Relaxed point defects in Sc6Ti20WC26 (R-3m)

Each is one defect in a periodic cell, named by the atoms that it adds and removes. Nearby atoms may have rearranged, and its site needn't be the most stable one. Unless it was free, the lattice is the bulk crystal's, which may come from another functional.

One interstitial H atom (C26HSc6Ti20W), relaxed in r2SCAN with the lattice free:
54
Lattice="4.6552 8.063 0 4.6552 -8.063 0 0 5.3753 -7.64" pbc="T T T"
C 3.174 -0.12 -7.635
C 1.488 2.801 -7.635
H 0.003 5.372 -7.635
C 2.972 5.372 -7.635
C 6.345 5.372 -7.635
C 1.488 7.943 -7.635
C 3.174 10.864 -7.635
C 4.658 8.06 -7.505
Sc 3.096 1.782 -6.374
Sc 6.221 1.782 -6.374
Sc 4.658 4.489 -6.374
Ti 4.658 -0.817 -6.281
Ti 1.626 4.435 -6.281
Ti 7.691 4.435 -6.281
Ti 3.089 7.154 -6.343
Ti 6.228 7.154 -6.343
Ti 4.658 9.872 -6.343
C 4.658 -4.47 -5.092
C 3.118 -1.801 -5.092
C 6.199 -1.801 -5.092
C 4.658 0.863 -5.017
C 3.081 3.595 -5.017
C 6.236 3.595 -5.017
C 4.658 6.308 -5.05
C 3.141 8.936 -5.05
C 6.176 8.936 -5.05
Ti 4.658 -2.691 -3.831
Ti 3.096 -0.022 -3.815
Ti 6.221 -0.022 -3.815
Ti 1.534 2.684 -3.815
W 4.658 2.684 -3.815
Ti 7.783 2.684 -3.815
Ti 3.096 5.391 -3.815
Ti 6.221 5.391 -3.815
Ti 4.658 8.06 -3.8
C 3.141 -3.567 -2.581
C 6.176 -3.567 -2.581
C 4.658 -0.939 -2.581
C 3.081 1.774 -2.614
C 6.236 1.774 -2.614
C 4.658 4.506 -2.614
C 3.118 7.17 -2.539
C 6.199 7.17 -2.539
C 4.658 9.839 -2.539
Ti 1.626 0.934 -1.35
Ti 7.691 0.934 -1.35
Ti 4.658 6.186 -1.35
Ti 4.658 -4.503 -1.287
Ti 3.089 -1.785 -1.287
Ti 6.228 -1.785 -1.287
Sc 4.658 0.88 -1.257
Sc 3.096 3.587 -1.257
Sc 6.221 3.587 -1.257
C 4.658 -2.691 -0.125
